Relaxed structures: Fm-3m YSb(100) on I-42d ZnSnSb2(100)

4 cells of YSb(100) on 1 of ZnSnSb2(100), with [001] along [010]; the film is strained by +1.9% and +1.5% in the plane and −0.2% along its normal. The learned potential PET-MAD placed the film on the substrate, for up to three pairs of terminations. DFT then relaxed up to 6 Å on each side of the interface, with the rest of the substrate held and the rest of the film rigid, and the same atoms of each slab alone.

The interface (44 Sb, 14 Sn, 16 Y and 14 Zn atoms), relaxed in r2SCAN+rVV10:
88
Lattice="6.2872 0 0 0 12.6159 0 0 0 48" pbc="T T F"
Sb 1.197 2.341 7.442
Sb 5.503 4.49 7.484
Sn 3.279 3.416 9.117
Sn 0.525 6.521 9.187
Zn 0.417 0.639 9.274
Zn 2.335 8.564 9.568
Sb 1.504 11.023 10.357
Sb 4.619 7.722 10.61
Sb 4.748 1.572 10.692
Sb 1.657 4.729 11.028
Zn 6.251 3.111 12.23
Sn 6.218 9.465 12.185
Sn 3.087 12.535 12.227
Zn 3.195 6.328 12.315
Sb 4.715 4.731 13.646
Sb 1.404 1.577 13.814
Sb 1.74 7.885 13.814
Sb 4.715 11.039 13.982
Zn 0 0 15.386
Sn 3.144 3.154 15.386
Sn 0 6.308 15.386
Zn 3.144 9.462 15.386
Sb 1.572 11.039 16.79
Sb 4.884 1.577 16.958
Sb 4.547 7.885 16.958
Sb 1.572 4.731 17.126
Sn 3.144 0 18.529
Zn 0 3.154 18.529
Zn 3.144 6.308 18.529
Sn 0 9.462 18.529
Sb 4.715 4.731 19.933
Sb 1.404 1.577 20.101
Sb 1.74 7.885 20.101
Sb 4.715 11.039 20.27
Zn 0 0 21.673
Sn 3.144 3.154 21.673
Sn 0 6.308 21.673
Zn 3.144 9.462 21.673
Sb 1.572 11.039 23.077
Sb 4.884 1.577 23.245
Sb 4.547 7.885 23.245
Sb 1.572 4.731 23.413
Zn 0.035 3.087 24.758
Zn 3.05 6.384 24.757
Sn 0.071 9.475 24.869
Sn 3.214 12.494 24.889
Sb 4.806 4.863 25.892
Sb 1.297 1.391 26.33
Sb 1.735 7.864 26.49
Sb 4.779 10.908 26.813
Sn 2.933 3.414 27.334
Sn 5.748 6.747 27.823
Zn 3.708 8.757 28.138
Zn 0.073 12.594 28.255
Sb 4.363 1.781 29.068
Sb 1.341 4.954 29.054
Sb 3.227 9.268 30.886
Sb 0.244 12.342 31.032
Y 0.096 3.026 31.214
Y 3.317 12.391 31.248
Y 3.102 6.172 31.313
Y 0.082 9.235 31.289
Sb 3.24 2.98 31.386
Sb 6.189 6.217 31.446
Y 0.166 12.389 34.248
Sb 0.176 2.898 34.331
Y 3.296 9.213 34.261
Sb 0.151 9.252 34.312
Sb 3.312 12.349 34.307
Y 3.325 2.89 34.366
Y 0.157 6.045 34.381
Sb 3.272 6.074 34.362
Y 0.167 2.904 37.439
Sb 3.31 2.907 37.366
Sb 0.166 6.061 37.366
Y 3.311 6.058 37.439
Y 0.167 9.212 37.439
Sb 3.31 9.215 37.366
Sb 0.166 12.369 37.366
Y 3.311 12.366 37.439
Y 3.306 2.904 40.344
Y 0.162 6.058 40.344
Y 3.306 9.212 40.344
Y 0.162 12.366 40.344
Sb 0.164 2.906 40.576
Sb 3.308 6.059 40.576
Sb 0.164 9.213 40.576
Sb 3.308 12.367 40.576

The strained slab of Fm-3m YSb(100) alone (16 Sb and 16 Y atoms), relaxed in r2SCAN+rVV10:
32
Lattice="6.2872 0 0 0 12.6159 0 0 0 23.04" pbc="T T F"
Sb 3.296 2.913 6.801
Sb 0.153 6.066 6.801
Sb 3.296 9.22 6.801
Sb 0.153 12.374 6.801
Y 0.153 2.912 7.027
Y 3.296 6.066 7.027
Y 0.153 9.22 7.027
Y 3.296 12.374 7.027
Y 3.296 2.91 9.936
Y 0.153 6.064 9.936
Y 3.296 9.218 9.936
Y 0.153 12.372 9.936
Sb 0.153 2.91 10.02
Sb 3.296 6.064 10.02
Sb 0.153 9.218 10.02
Sb 3.296 12.372 10.02
Sb 3.295 2.908 13.023
Sb 0.151 6.062 13.023
Sb 3.295 9.216 13.023
Sb 0.151 12.37 13.023
Y 0.153 2.905 13.096
Y 3.296 6.059 13.096
Y 0.153 9.213 13.096
Y 3.296 12.367 13.096
Y 3.291 2.905 16.001
Y 0.148 6.059 16.001
Y 3.291 9.213 16.001
Y 0.148 12.367 16.001
Sb 0.15 2.907 16.233
Sb 3.293 6.061 16.233
Sb 0.15 9.214 16.233
Sb 3.293 12.368 16.233
